Relaxed structures from a DFT study of BI adsorbed on Cu(111)

They can include metastable forms and reference structures, such as a clean host or a free molecule. Learned potentials proposed many of the starting structures, and made any amorphous part.

A slab (BCu64I), relaxed in rev-vdW-DF2 with the first 32 atoms held:
66
Lattice="10.2041 0 0 -5.102 8.837 0 0 0 22.5" pbc="T T F"
Cu 1.276 0.736 6
Cu 3.826 0.736 6
Cu 6.378 0.736 6
Cu 8.929 0.736 6
Cu 0 2.946 6
Cu 2.551 2.946 6
Cu 5.102 2.946 6
Cu 7.653 2.946 6
Cu -1.276 5.155 6
Cu 1.275 5.155 6
Cu 3.826 5.155 6
Cu 6.378 5.155 6
Cu -2.551 7.364 6
Cu 0 7.364 6
Cu 2.551 7.364 6
Cu 5.102 7.364 6
Cu 0 0 8.083
Cu 2.551 0 8.083
Cu 5.102 0 8.083
Cu 7.653 0 8.083
Cu -1.276 2.209 8.083
Cu 1.275 2.209 8.083
Cu 3.826 2.209 8.083
Cu 6.378 2.209 8.083
Cu -2.551 4.418 8.083
Cu 0 4.418 8.083
Cu 2.551 4.418 8.083
Cu 5.102 4.418 8.083
Cu -3.827 6.628 8.083
Cu -1.276 6.628 8.083
Cu 1.276 6.628 8.083
Cu 3.826 6.628 8.083
Cu 5.072 1.49 10.14
Cu 7.62 1.492 10.135
Cu 1.242 3.703 10.149
Cu 6.347 3.7 10.14
Cu -0.032 5.91 10.142
Cu 2.516 5.909 10.149
Cu -0.036 1.493 10.156
Cu 2.522 1.492 10.154
Cu -1.319 3.7 10.159
Cu 3.807 3.693 10.159
Cu -2.582 5.91 10.156
Cu 5.071 5.907 10.154
Cu -3.858 8.119 10.156
Cu -1.307 8.118 10.156
Cu 1.238 8.129 10.159
Cu 3.791 8.121 10.156
Cu 1.234 0.76 12.215
Cu 3.78 0.756 12.219
Cu 8.887 0.76 12.225
Cu -0.037 2.973 12.211
Cu 2.504 2.973 12.21
Cu -1.31 5.186 12.213
Cu 1.232 5.18 12.216
Cu 3.78 5.182 12.21
Cu 6.337 5.185 12.219
Cu -2.594 7.389 12.221
Cu -0.045 7.378 12.213
Cu 2.509 7.382 12.211
Cu 5.061 7.388 12.215
Cu 6.332 0.739 12.255
Cu 5.047 2.978 12.271
Cu 7.628 2.984 12.255
B 6.358 2.22 13.621
I 6.33 2.237 15.728

A slab (BCu64I), relaxed in rev-vdW-DF2 with the first 32 atoms held:
66
Lattice="10.2041 0 0 -5.102 8.837 0 0 0 22.5" pbc="T T F"
Cu 1.276 0.736 6
Cu 3.826 0.736 6
Cu 6.378 0.736 6
Cu 8.929 0.736 6
Cu 0 2.946 6
Cu 2.551 2.946 6
Cu 5.102 2.946 6
Cu 7.653 2.946 6
Cu -1.276 5.155 6
Cu 1.275 5.155 6
Cu 3.826 5.155 6
Cu 6.378 5.155 6
Cu -2.551 7.364 6
Cu 0 7.364 6
Cu 2.551 7.364 6
Cu 5.102 7.364 6
Cu 0 0 8.083
Cu 2.551 0 8.083
Cu 5.102 0 8.083
Cu 7.653 0 8.083
Cu -1.276 2.209 8.083
Cu 1.275 2.209 8.083
Cu 3.826 2.209 8.083
Cu 6.378 2.209 8.083
Cu -2.551 4.418 8.083
Cu 0 4.418 8.083
Cu 2.551 4.418 8.083
Cu 5.102 4.418 8.083
Cu -3.827 6.628 8.083
Cu -1.276 6.628 8.083
Cu 1.276 6.628 8.083
Cu 3.826 6.628 8.083
Cu 2.52 1.491 10.149
Cu 5.071 5.909 10.11
Cu -0.03 1.491 10.155
Cu 5.067 1.495 10.152
Cu 7.617 1.491 10.151
Cu -1.309 3.701 10.152
Cu 1.244 3.699 10.155
Cu 3.793 3.706 10.159
Cu 6.34 3.708 10.157
Cu -2.592 5.911 10.157
Cu -0.033 5.913 10.151
Cu 2.528 5.907 10.156
Cu -3.864 8.117 10.159
Cu -1.313 8.12 10.152
Cu 1.248 8.116 10.154
Cu 3.802 8.113 10.156
Cu 1.236 0.771 12.215
Cu 3.783 0.761 12.217
Cu 6.334 0.761 12.213
Cu 8.885 0.767 12.21
Cu -0.042 2.97 12.223
Cu 2.501 2.963 12.215
Cu 5.058 2.961 12.224
Cu 7.615 2.966 12.211
Cu -1.312 5.177 12.211
Cu 1.228 5.177 12.21
Cu -2.586 7.395 12.224
Cu -0.043 7.389 12.213
Cu 2.505 7.391 12.232
Cu 3.763 5.163 12.259
Cu 6.348 5.172 12.257
Cu 5.063 7.416 12.259
B 5.045 5.925 13.614
I 5.078 5.905 15.72
